Relaxed structures from a DFT study of interstitial F in a stack of amorphous SiO2 between Mo(110) electrodes with 1.8 more O per nm²

They can include metastable forms and reference structures, such as a clean host or a free molecule. Learned potentials proposed many of the starting structures, and made any amorphous part.

A periodic cell (FMo80O88Si42), relaxed in r2SCAN:
211
Lattice="10.3305 0 0 -0.961 10.8722 0 0.6395 -0.0669 28.3016" pbc="T T T"
Mo 0.242 2.498 0.023
Mo 8.005 3.085 0.045
Mo 5.293 3.785 0.043
Mo 2.771 4.286 0.021
Mo 5.074 6.419 0.014
Mo -0.279 7.759 0.008
Mo 8.189 0.429 0.061
Mo 2.964 1.709 0.101
Mo 2.422 7.191 0.051
Mo 7.326 8.518 0.112
Mo 2.08 9.825 0.08
Mo -0.443 10.737 0.065
Mo 7.698 5.803 0.153
Mo 9.365 1.379 2.216
Mo 6.733 2.078 2.205
Mo 4.144 2.731 2.232
Mo 1.45 3.433 2.215
Mo 9.142 4.096 2.239
Mo 6.506 4.788 2.207
Mo 3.861 5.471 2.18
Mo 1.198 6.146 2.228
Mo 8.911 6.812 2.212
Mo 6.215 7.52 2.186
Mo 3.621 8.17 2.211
Mo 0.972 8.882 2.185
Mo 8.672 9.533 2.182
Mo 6.007 10.258 2.19
Mo 3.425 10.861 2.157
Mo 1.686 0.734 2.268
Mo 8.184 0.377 4.436
Mo 5.552 1.036 4.444
Mo 2.897 1.705 4.441
Mo 7.95 3.084 4.437
Mo 2.654 4.438 4.438
Mo 7.699 5.803 4.437
Mo 5.045 6.472 4.43
Mo 2.417 7.166 4.431
Mo -0.227 7.843 4.441
Mo 7.454 8.53 4.425
Mo 4.822 9.194 4.422
Mo 2.175 9.878 4.44
Mo -0.471 10.567 4.436
Mo 0.237 2.425 4.476
Mo 5.304 3.754 4.458
Mo 0.018 5.131 4.471
Mo 4.37 0.02 6.636
Mo 6.495 4.765 6.649
Mo 6.268 7.511 6.613
Mo 0.997 8.876 6.642
Mo 1.672 0.73 6.691
Mo 9.388 1.393 6.702
Mo 6.73 2.057 6.727
Mo 4.081 2.751 6.684
Mo 1.454 3.426 6.673
Mo 9.133 4.114 6.704
Mo 3.833 5.478 6.665
Mo 1.21 6.127 6.718
Mo 8.893 6.847 6.666
Mo 3.62 8.149 6.669
Mo 8.666 9.56 6.703
Mo 6.023 10.194 6.688
Mo 5.143 6.472 8.745
Mo 5.501 1.055 8.8
Mo 2.951 1.625 8.78
Mo -0.029 5.079 8.822
Mo 7.688 5.907 8.782
Mo -0.239 7.875 8.847
Mo 4.861 9.229 8.783
Mo 2.173 9.885 8.753
Mo 8.277 0.435 8.889
Mo 0.158 2.487 8.927
Mo 7.847 3.103 8.884
Mo 5.229 3.878 8.921
Mo 2.588 4.35 8.943
Mo 2.498 7.274 8.939
Mo -0.442 10.411 8.904
Mo 7.389 8.51 8.954
O 1.825 2.729 10.025
F 6.546 0.004 10.316
O 9.346 6.272 10.313
O 9.838 0.684 10.429
O 4.114 6.93 10.535
O 6.457 3.142 10.572
Si 1.193 8.75 10.821
Si 4.272 5.317 10.906
O 7.109 8.461 10.877
O 2.701 4.972 11.348
Si 9.797 6.518 11.891
O 0.658 7.62 11.897
O 1.741 9.877 11.88
Si 6.534 3.89 12.027
Si 9.796 0.575 12.07
O 5.302 4.943 12.155
O 8.12 4.385 12.252
O 0.243 5.164 12.417
Si 7.62 8.565 12.394
O 8.421 9.972 12.548
O 8.872 1.767 12.629
O 0.912 0.841 12.669
Si 1.789 4.707 12.66
O 8.566 7.245 12.69
O 4.038 9.902 13.028
O 1.966 3.161 13.081
O 6.704 2.906 13.348
Si 8.352 3.12 13.334
Si 2.452 10.12 13.299
O 6.403 8.665 13.462
Si 1.776 1.686 13.711
O 3.111 0.769 13.851
O 2.393 5.585 13.859
Si 5.127 9.394 14.118
O 1.983 9.049 14.446
O 9.235 3.468 14.645
O 5.488 10.743 14.948
O 1.013 1.921 15.135
O 4.393 8.324 15.092
O 5.355 2.37 15.505
Si 2.389 5.335 15.454
Si 2.861 8.331 15.622
Si 0.108 3.147 15.733
O 3.76 4.548 15.818
O 1.073 4.459 15.899
Si 6.253 1.086 15.967
O 2.357 6.844 16.045
O 7.745 1.569 16.338
Si 4.92 3.624 16.439
O 6.283 4.45 16.841
O 2.778 9.252 16.947
O 9.81 2.704 17.183
O 5.564 0.619 17.361
O 5.24 6.79 17.371
Si 8.697 1.579 17.636
O 0.349 9.789 17.724
O 9.373 0.131 17.847
O 4.319 2.986 17.803
Si 6.401 5.701 17.865
O 7.949 6.166 18.09
Si 1.902 9.993 18.063
O 3.14 0.708 18.223
Si 4.549 1.475 18.309
Si 9.387 10.026 18.659
Si 4.468 6.642 18.828
O 2.901 6.2 18.908
O 8.71 8.571 18.866
O 7.826 1.8 19.013
O 0.187 6.604 19.089
Si 8.92 6.99 19.137
O 5.578 5.496 19.302
O 2.255 9.365 19.489
O 4.707 8.036 19.568
O 5.251 1.522 19.763
Si 1.586 6.281 19.896
Si 6.789 1.117 20.089
O 5.877 10.362 20.131
O 9.829 10.713 20.07
O 8.375 6.691 20.624
O 1.388 4.883 20.69
Si 5.206 9.016 20.735
O 1.954 7.372 21.039
Si 2.325 8.949 21.034
O 7.124 1.655 21.566
O 6.362 8.27 21.578
O 3.829 9.282 21.586
Si -0.198 10.529 21.659
Si 7.407 7.054 21.85
O 1.18 9.708 21.871
Si 1.258 4.35 22.206
O 8.801 9.787 22.222
O 10.263 3.412 22.347
O 6.583 5.749 22.269
O 0.992 1.024 22.488
O 2.512 3.369 22.611
Si 7.416 1.55 23.135
O 8.288 7.465 23.149
O 4.886 4.186 23.237
Si 10.356 2.064 23.264
O 1.236 5.585 23.264
O 8.973 1.241 23.407
Si 5.776 5.464 23.621
Si 8.439 9.006 23.594
O 7.221 2.997 23.793
Si 3.554 3.527 23.835
O 6.483 0.472 23.9
O 4.841 6.691 24.062
O 7.105 9.395 24.436
O 9.762 9.228 24.511
O 3.972 2.242 24.732
O 0.486 2.554 24.747
O 4.386 9.1 24.729
Si 1.755 5.653 24.82
O 2.941 4.557 24.916
O 6.768 5.207 24.9
Si 5.688 10.073 24.897
O 2.448 7.136 25.052
Si 4.039 7.568 25.149
Si 7.222 3.695 25.229
O 0.451 5.086 25.678
O 8.649 3.539 25.991
Si 10.37 3.467 26.059
Si 9.848 9.285 26.101
O 6.075 2.99 26.164
Si 4.469 2.356 26.309
O 5.723 10.467 26.478
O 4.597 7.399 26.702
O 9.093 10.582 26.736
O 9.227 7.916 26.751
O 1.002 9.369 26.82
O 2.428 5.564 27.221
Mo 5.463 9.086 28.147
Mo 6.166 0.852 28.232
Mo 0.727 5.13 28.28

A periodic cell (FMo80O88Si42), relaxed in r2SCAN:
211
Lattice="10.3305 0 0 -0.961 10.8722 0 0.6395 -0.0669 28.3016" pbc="T T T"
Mo 0.244 2.474 0
Mo 8.005 3.116 0.044
Mo 5.323 3.794 0.049
Mo 2.775 4.313 0.038
Mo 5.118 6.455 0.017
Mo 2.465 7.216 0.045
Mo 7.393 8.562 0.042
Mo -0.456 10.71 0.048
Mo 8.17 0.495 0.118
Mo 2.961 1.732 0.096
Mo 7.742 5.892 0.098
Mo -0.101 7.794 0.061
Mo 2.109 9.87 0.135
Mo 4.391 0.013 2.166
Mo 9.375 1.404 2.216
Mo 6.734 2.115 2.227
Mo 4.148 2.748 2.234
Mo 1.46 3.443 2.214
Mo 9.149 4.121 2.226
Mo 6.52 4.808 2.209
Mo 3.881 5.484 2.18
Mo 1.22 6.151 2.237
Mo 8.917 6.827 2.193
Mo 6.241 7.54 2.171
Mo 3.636 8.186 2.222
Mo 0.99 8.891 2.223
Mo 8.689 9.546 2.174
Mo 6.021 10.271 2.177
Mo 1.683 0.746 2.262
Mo 8.195 0.402 4.441
Mo 5.563 1.062 4.446
Mo 2.907 1.728 4.446
Mo 7.966 3.106 4.44
Mo 2.673 4.452 4.443
Mo 7.713 5.827 4.429
Mo 5.057 6.497 4.428
Mo 2.435 7.175 4.433
Mo -0.216 7.867 4.442
Mo 7.466 8.549 4.416
Mo 4.835 9.217 4.425
Mo 0.249 2.445 4.48
Mo 5.317 3.781 4.466
Mo 0.026 5.151 4.468
Mo 2.192 9.897 4.454
Mo -0.462 10.598 4.452
Mo 4.366 0.04 6.62
Mo 6.499 4.781 6.644
Mo 6.287 7.531 6.607
Mo 1.005 8.888 6.645
Mo 1.678 0.749 6.702
Mo 9.391 1.421 6.722
Mo 6.745 2.074 6.748
Mo 4.099 2.753 6.708
Mo 1.462 3.446 6.678
Mo 9.143 4.147 6.698
Mo 3.847 5.495 6.678
Mo 1.22 6.154 6.715
Mo 8.895 6.866 6.664
Mo 3.633 8.17 6.674
Mo 8.679 9.585 6.695
Mo 6.032 10.226 6.665
Mo 4.83 9.237 8.709
Mo 2.992 1.634 8.789
Mo -0.018 5.112 8.816
Mo 7.705 5.922 8.787
Mo 5.151 6.471 8.756
Mo -0.25 7.91 8.846
Mo 2.193 9.917 8.76
Mo 8.247 0.367 8.911
Mo 5.561 1.043 8.866
Mo 0.165 2.528 8.926
Mo 7.868 3.191 8.886
Mo 5.243 3.922 8.936
Mo -0.433 10.443 8.887
Mo 2.588 4.363 8.951
Mo 2.497 7.281 8.953
Mo 7.364 8.588 8.959
O 1.846 2.73 10.018
O 9.345 6.305 10.311
O 9.854 0.746 10.39
F 6.815 0.484 10.503
O 4.109 6.939 10.54
O 6.49 3.233 10.57
Si 1.214 8.727 10.82
Si 4.255 5.33 10.918
O 7.044 8.422 10.873
O 2.678 4.981 11.343
Si 9.789 6.541 11.894
O 0.676 7.616 11.911
O 1.752 9.879 11.857
Si 9.776 0.623 12.032
Si 6.527 3.936 12.045
O 5.27 4.957 12.179
O 8.093 4.472 12.301
O 0.219 5.174 12.417
Si 7.588 8.591 12.373
O 8.328 10.034 12.476
O 8.922 1.871 12.579
O 0.889 0.801 12.675
Si 1.762 4.705 12.652
O 8.573 7.304 12.682
O 4.037 9.918 13.026
O 1.919 3.152 13.054
O 6.715 2.919 13.338
Si 8.357 3.175 13.336
Si 2.447 10.129 13.283
O 6.394 8.669 13.469
Si 1.75 1.679 13.696
O 3.096 0.778 13.832
O 2.377 5.57 13.854
Si 5.12 9.404 14.119
O 1.974 9.057 14.429
O 9.225 3.493 14.664
O 5.489 10.747 14.952
O 0.996 1.923 15.125
O 4.38 8.336 15.089
O 5.351 2.369 15.495
Si 2.383 5.335 15.45
Si 2.846 8.339 15.61
Si 0.103 3.15 15.739
O 3.76 4.555 15.806
O 1.075 4.456 15.91
Si 6.249 1.09 15.969
O 2.348 6.849 16.031
O 7.739 1.575 16.345
Si 4.912 3.623 16.429
O 6.279 4.438 16.838
O 2.755 9.259 16.936
O 9.812 2.699 17.189
O 5.234 6.779 17.338
O 5.556 0.626 17.362
Si 8.689 1.585 17.645
O 0.327 9.816 17.709
O 4.298 2.985 17.788
Si 6.399 5.701 17.845
O 9.346 0.132 17.871
O 7.951 6.164 18.057
Si 1.881 9.993 18.058
O 3.138 0.701 18.245
Si 4.54 1.481 18.309
Si 9.374 10.023 18.663
Si 4.462 6.648 18.797
O 2.901 6.188 18.893
O 8.715 8.558 18.857
O 7.819 1.825 19.018
O 0.188 6.586 19.084
Si 8.921 6.974 19.116
O 5.583 5.52 19.289
O 4.684 8.061 19.508
O 2.202 9.334 19.477
O 5.244 1.551 19.761
Si 1.59 6.261 19.887
Si 6.778 1.134 20.085
O 5.859 10.378 20.101
O 9.815 10.69 20.085
O 8.36 6.66 20.595
O 1.397 4.863 20.684
Si 5.19 9.025 20.686
O 1.963 7.346 21.035
Si 2.312 8.929 21.023
O 6.353 8.269 21.507
O 7.113 1.649 21.571
O 3.819 9.28 21.551
Si -0.205 10.501 21.672
Si 7.366 7.031 21.796
O 1.171 9.675 21.878
Si 1.263 4.326 22.199
O 6.511 5.746 22.209
O 8.8 9.759 22.244
O 10.269 3.382 22.326
O 0.989 0.993 22.504
O 2.519 3.35 22.611
Si 7.407 1.548 23.139
O 8.225 7.427 23.112
Si 10.346 2.043 23.258
O 4.89 4.171 23.259
O 1.226 5.555 23.264
O 8.963 1.218 23.401
Si 5.763 5.473 23.599
Si 8.373 8.959 23.581
O 7.242 3 23.791
Si 3.555 3.509 23.842
O 6.459 0.487 23.911
O 4.827 6.694 24.057
O 7.031 9.362 24.393
O 9.656 9.109 24.564
O 3.972 2.225 24.74
O 0.466 2.546 24.738
O 4.336 9.105 24.723
O 6.806 5.242 24.843
Si 1.753 5.635 24.817
O 2.938 4.542 24.919
Si 5.642 10.071 24.89
O 2.434 7.122 25.043
Si 4.021 7.567 25.146
Si 7.231 3.73 25.211
O 0.461 5.075 25.694
O 8.646 3.566 25.995
O 6.055 3.076 26.142
Si 10.368 3.454 26.059
Si 9.767 9.029 26.142
Si 4.487 2.369 26.311
O 5.71 10.455 26.471
O 4.592 7.403 26.695
O 9.285 7.601 26.803
O 0.91 9.314 26.781
O 8.808 10.108 26.938
O 2.457 5.579 27.221
Mo 6.156 0.88 28.225
Mo 5.47 9.119 28.152
Mo 0.763 5.095 28.278

A periodic cell (FMo80O88Si42), relaxed in r2SCAN:
211
Lattice="10.3305 0 0 -0.961 10.8722 0 0.6395 -0.0669 28.3016" pbc="T T T"
Mo 0.245 2.494 0.023
Mo 8.004 3.082 0.046
Mo 5.296 3.781 0.042
Mo 2.77 4.283 0.021
Mo 5.077 6.412 0.013
Mo -0.269 7.756 0.01
Mo 8.192 0.429 0.061
Mo 2.966 1.704 0.104
Mo 2.428 7.188 0.05
Mo 7.333 8.514 0.113
Mo 2.082 9.819 0.077
Mo -0.442 10.736 0.062
Mo 7.704 5.8 0.152
Mo 9.367 1.377 2.217
Mo 6.734 2.077 2.207
Mo 4.145 2.727 2.231
Mo 1.454 3.43 2.216
Mo 9.146 4.091 2.241
Mo 6.509 4.783 2.208
Mo 3.866 5.464 2.179
Mo 1.202 6.141 2.231
Mo 8.914 6.806 2.209
Mo 6.219 7.516 2.182
Mo 3.623 8.166 2.211
Mo 0.972 8.878 2.186
Mo 8.676 9.529 2.178
Mo 6.01 10.256 2.187
Mo 3.426 10.858 2.159
Mo 1.688 0.73 2.269
Mo 8.186 0.378 4.438
Mo 5.553 1.035 4.441
Mo 2.896 1.704 4.442
Mo 7.953 3.079 4.441
Mo 2.66 4.432 4.443
Mo 7.702 5.799 4.434
Mo 5.045 6.47 4.429
Mo 2.42 7.158 4.425
Mo -0.224 7.842 4.44
Mo 7.459 8.524 4.417
Mo 4.829 9.189 4.415
Mo 2.181 9.873 4.446
Mo -0.472 10.569 4.441
Mo 0.239 2.422 4.479
Mo 5.308 3.748 4.465
Mo 0.018 5.127 4.474
Mo 4.36 0.017 6.611
Mo 6.493 4.759 6.644
Mo 6.279 7.508 6.605
Mo 0.997 8.868 6.639
Mo 1.674 0.729 6.695
Mo 9.388 1.394 6.716
Mo 6.738 2.049 6.746
Mo 4.094 2.731 6.704
Mo 1.457 3.422 6.676
Mo 9.135 4.122 6.7
Mo 3.837 5.472 6.671
Mo 1.213 6.131 6.718
Mo 8.888 6.845 6.667
Mo 3.623 8.149 6.671
Mo 8.673 9.563 6.693
Mo 6.024 10.201 6.66
Mo 4.821 9.21 8.71
Mo 2.979 1.611 8.786
Mo -0.021 5.089 8.816
Mo 7.698 5.905 8.786
Mo 5.145 6.451 8.753
Mo -0.252 7.888 8.845
Mo 2.18 9.896 8.752
Mo 8.239 0.353 8.913
Mo 5.551 1.015 8.852
Mo 0.157 2.501 8.925
Mo 7.859 3.164 8.882
Mo 5.236 3.898 8.934
Mo 2.49 7.26 8.944
Mo -0.439 10.418 8.891
Mo 2.581 4.34 8.952
Mo 7.352 8.568 8.96
O 1.838 2.71 10.018
O 9.342 6.29 10.31
O 9.857 0.734 10.389
F 6.809 0.476 10.499
O 4.101 6.92 10.535
O 6.496 3.235 10.571
Si 1.209 8.731 10.817
Si 4.247 5.312 10.917
O 7.037 8.413 10.873
O 2.672 4.965 11.344
Si 9.787 6.537 11.892
O 0.678 7.609 11.9
O 1.753 9.874 11.859
Si 9.773 0.623 12.033
Si 6.529 3.934 12.047
O 5.262 4.944 12.179
O 8.088 4.486 12.309
O 0.216 5.173 12.422
Si 7.579 8.589 12.373
O 8.292 10.046 12.477
O 8.945 1.896 12.561
O 0.881 0.769 12.696
Si 1.755 4.692 12.654
O 8.578 7.312 12.678
O 1.896 3.135 13.043
O 4.036 9.915 13.028
O 6.725 2.911 13.334
Si 8.365 3.183 13.335
Si 2.447 10.127 13.286
O 6.387 8.654 13.47
Si 1.743 1.667 13.7
O 3.096 0.776 13.833
O 2.383 5.546 13.857
Si 5.12 9.401 14.12
O 1.975 9.055 14.432
O 9.229 3.494 14.666
O 5.495 10.748 14.946
O 0.997 1.919 15.132
O 4.382 8.335 15.093
O 5.359 2.376 15.499
Si 2.388 5.328 15.455
Si 2.847 8.336 15.612
Si 0.105 3.148 15.743
O 3.765 4.555 15.821
O 1.08 4.451 15.917
Si 6.254 1.09 15.964
O 2.349 6.845 16.026
O 7.743 1.575 16.343
Si 4.923 3.625 16.438
O 6.286 4.449 16.845
O 2.76 9.252 16.939
O 9.812 2.7 17.193
O 5.56 0.619 17.354
O 5.243 6.79 17.368
Si 8.693 1.58 17.642
O 0.338 9.798 17.722
O 4.319 2.983 17.8
O 9.358 0.128 17.853
Si 6.402 5.702 17.865
O 7.951 6.166 18.09
Si 1.893 9.993 18.061
O 3.139 0.705 18.227
Si 4.548 1.473 18.307
Si 9.38 10.027 18.662
Si 4.468 6.644 18.824
O 2.902 6.2 18.905
O 8.71 8.57 18.871
O 7.823 1.805 19.018
O 0.188 6.604 19.092
Si 8.921 6.988 19.138
O 5.578 5.5 19.302
O 2.243 9.354 19.483
O 4.704 8.04 19.561
O 5.249 1.52 19.761
Si 1.589 6.278 19.896
Si 6.787 1.117 20.09
O 5.879 10.362 20.13
O 9.824 10.716 20.072
O 8.375 6.687 20.625
O 1.392 4.88 20.689
Si 5.206 9.017 20.731
O 1.96 7.367 21.04
Si 2.323 8.947 21.03
O 7.12 1.653 21.569
O 6.358 8.266 21.573
O 3.826 9.285 21.579
Si -0.2 10.527 21.66
Si 7.405 7.051 21.848
O 1.178 9.704 21.868
Si 1.261 4.347 22.205
O 8.801 9.784 22.223
O 10.266 3.409 22.346
O 6.583 5.745 22.267
O 0.993 1.02 22.491
O 2.514 3.365 22.612
Si 7.416 1.548 23.136
O 8.284 7.462 23.147
O 4.886 4.182 23.239
Si 10.357 2.062 23.265
O 1.238 5.582 23.263
O 8.973 1.24 23.406
Si 5.776 5.462 23.62
Si 8.439 9.002 23.594
O 7.222 2.995 23.794
Si 3.555 3.523 23.837
O 6.484 0.47 23.903
O 4.841 6.689 24.06
O 7.106 9.392 24.437
O 9.763 9.22 24.512
O 3.973 2.239 24.735
O 0.486 2.552 24.748
O 4.388 9.097 24.731
Si 1.756 5.65 24.819
O 2.942 4.555 24.918
O 6.769 5.205 24.9
Si 5.689 10.07 24.899
O 2.449 7.134 25.052
Si 4.041 7.564 25.149
Si 7.223 3.695 25.229
O 0.451 5.085 25.677
O 8.65 3.538 25.991
Si 10.37 3.466 26.059
Si 9.851 9.277 26.101
O 6.076 2.988 26.164
Si 4.47 2.356 26.312
O 5.727 10.464 26.48
O 4.601 7.39 26.701
O 9.091 10.57 26.738
O 9.235 7.906 26.752
O 1.005 9.368 26.819
O 2.428 5.565 27.221
Mo 5.459 9.085 28.15
Mo 6.166 0.848 28.229
Mo 0.731 5.122 28.28

A periodic cell (FMo80O88Si42), relaxed in r2SCAN:
211
Lattice="10.3305 0 0 -0.961 10.8722 0 0.6395 -0.0669 28.3016" pbc="T T T"
Mo 0.24 2.482 0.021
Mo 7.997 3.076 0.042
Mo 5.288 3.769 0.035
Mo 2.771 4.28 0.022
Mo 5.072 6.414 0.014
Mo 2.42 7.184 0.048
Mo -0.287 7.742 0.004
Mo 8.179 0.413 0.054
Mo 2.954 1.705 0.093
Mo 7.323 8.506 0.099
Mo 2.075 9.812 0.075
Mo -0.448 10.732 0.055
Mo 7.689 5.79 0.151
Mo 9.358 1.369 2.209
Mo 6.723 2.067 2.201
Mo 4.134 2.716 2.231
Mo 1.44 3.421 2.214
Mo 9.132 4.084 2.232
Mo 6.497 4.771 2.207
Mo 3.853 5.452 2.176
Mo 1.192 6.13 2.226
Mo 8.902 6.798 2.203
Mo 6.207 7.504 2.181
Mo 3.612 8.157 2.205
Mo 0.963 8.869 2.178
Mo 8.661 9.52 2.17
Mo 6.001 10.244 2.186
Mo 3.414 10.851 2.15
Mo 1.678 0.719 2.262
Mo 8.174 0.362 4.426
Mo 5.538 1.03 4.444
Mo 2.883 1.696 4.438
Mo 7.939 3.068 4.442
Mo 2.649 4.421 4.443
Mo 7.685 5.786 4.437
Mo 5.043 6.46 4.428
Mo 2.411 7.148 4.423
Mo -0.238 7.833 4.426
Mo 7.453 8.51 4.414
Mo 4.812 9.179 4.407
Mo 2.168 9.864 4.431
Mo -0.481 10.561 4.433
Mo 0.23 2.416 4.458
Mo 5.289 3.741 4.459
Mo 0.005 5.122 4.467
Mo 4.352 0.01 6.614
Mo 6.248 7.499 6.602
Mo 0.981 8.86 6.622
Mo 1.645 0.712 6.674
Mo 9.364 1.38 6.696
Mo 6.704 2.05 6.722
Mo 4.065 2.72 6.725
Mo 1.429 3.407 6.674
Mo 9.11 4.101 6.711
Mo 6.484 4.737 6.665
Mo 3.814 5.449 6.669
Mo 1.189 6.129 6.697
Mo 8.876 6.836 6.671
Mo 3.611 8.142 6.658
Mo 8.658 9.542 6.69
Mo 6.03 10.179 6.65
Mo 5.105 6.432 8.738
Mo 2.15 9.873 8.726
Mo 8.196 0.495 8.845
Mo 5.585 0.901 8.806
Mo 2.913 1.618 8.797
Mo -0.032 5.112 8.818
Mo 7.677 5.941 8.771
Mo -0.255 7.88 8.848
Mo 4.791 9.253 8.768
Mo 0.194 2.504 8.905
Mo 7.881 3.037 8.917
Mo 2.525 4.416 8.913
Mo 2.449 7.253 8.917
Mo 7.356 8.517 8.947
Mo -0.429 10.411 8.889
Mo 5.242 3.948 9.016
O 1.847 2.785 10.026
F 4.536 1.963 10.284
O 9.331 6.287 10.323
O 9.835 0.731 10.373
O 4.093 6.984 10.502
O 6.674 3.557 10.574
Si 1.182 8.774 10.817
Si 4.267 5.384 10.948
O 7.062 8.524 10.868
O 2.712 5.016 11.38
Si 9.787 6.551 11.9
O 0.693 7.613 11.876
O 1.745 9.889 11.878
Si 9.777 0.699 12.019
Si 6.6 4.131 12.094
O 5.307 5.103 12.22
O 8.146 4.667 12.446
O 0.249 5.199 12.432
Si 7.599 8.667 12.374
O 8.988 2.023 12.509
O 8.257 10.152 12.524
O 0.897 0.84 12.661
Si 1.787 4.731 12.678
O 8.608 7.4 12.667
O 4.042 9.933 13.033
O 1.946 3.177 13.078
O 6.768 3.013 13.305
Si 2.451 10.136 13.297
Si 8.41 3.274 13.354
O 6.394 8.678 13.461
Si 1.762 1.697 13.699
O 3.096 0.782 13.847
O 2.389 5.595 13.887
Si 5.132 9.422 14.122
O 1.992 9.059 14.444
O 9.26 3.519 14.703
O 5.518 10.774 14.935
O 1.012 1.931 15.133
O 4.403 8.36 15.105
O 5.399 2.399 15.484
Si 2.415 5.35 15.479
Si 2.869 8.352 15.627
Si 0.14 3.159 15.769
O 3.801 4.578 15.814
Si 6.28 1.11 15.962
O 1.12 4.458 15.95
O 2.381 6.863 16.062
O 7.769 1.588 16.35
Si 4.952 3.641 16.431
O 6.314 4.459 16.849
O 2.782 9.278 16.947
O 9.843 2.702 17.213
O 5.575 0.638 17.345
O 5.26 6.795 17.37
Si 8.715 1.587 17.652
O 0.354 9.817 17.721
O 4.334 2.995 17.784
O 9.368 0.129 17.861
Si 6.424 5.712 17.87
O 7.971 6.177 18.09
Si 1.907 10.009 18.069
O 3.157 0.719 18.24
Si 4.565 1.489 18.302
Si 9.398 10.035 18.666
Si 4.484 6.647 18.826
O 2.921 6.194 18.91
O 8.735 8.576 18.878
O 7.843 1.815 19.025
O 0.207 6.607 19.096
Si 8.941 6.994 19.143
O 5.6 5.509 19.306
O 2.245 9.359 19.488
O 4.709 8.048 19.558
O 5.269 1.542 19.754
Si 1.607 6.277 19.9
Si 6.8 1.126 20.09
O 5.882 10.371 20.122
O -0.489 10.724 20.076
O 8.389 6.689 20.626
O 1.403 4.878 20.69
Si 5.213 9.025 20.726
O 1.98 7.366 21.043
Si 2.333 8.948 21.034
O 7.129 1.652 21.573
O 6.37 8.274 21.562
O 3.837 9.293 21.578
Si -0.19 10.526 21.664
Si 7.41 7.055 21.843
O 1.185 9.698 21.874
Si 1.269 4.343 22.205
O 8.805 9.784 22.217
O 10.275 3.404 22.345
O 6.578 5.753 22.256
O 1.002 1.016 22.501
O 2.523 3.362 22.611
Si 7.422 1.549 23.14
O 8.284 7.464 23.146
O 4.894 4.183 23.241
Si 10.363 2.059 23.268
O 1.244 5.578 23.262
O 8.979 1.237 23.409
Si 5.78 5.468 23.613
Si 8.439 9.005 23.589
O 7.231 3 23.79
Si 3.562 3.522 23.837
O 6.487 0.475 23.909
O 4.841 6.691 24.056
O 7.106 9.395 24.431
O 9.764 9.225 24.505
O 3.978 2.234 24.731
O 4.388 9.098 24.731
O 0.488 2.551 24.75
Si 1.759 5.646 24.819
O 2.946 4.552 24.918
O 6.783 5.218 24.886
Si 5.69 10.072 24.901
O 2.45 7.131 25.05
Si 4.04 7.565 25.146
Si 7.227 3.706 25.222
O 0.452 5.082 25.673
O 8.649 3.542 25.99
Si 10.369 3.466 26.059
Si 9.849 9.276 26.094
O 6.071 3.012 26.152
Si 4.479 2.347 26.307
O 5.73 10.461 26.483
O 4.596 7.387 26.699
O 9.228 7.905 26.74
O 9.086 10.568 26.732
O 1.001 9.364 26.814
O 2.425 5.557 27.22
Mo 5.462 9.07 28.144
Mo 6.149 0.843 28.236
Mo 0.724 5.119 28.278
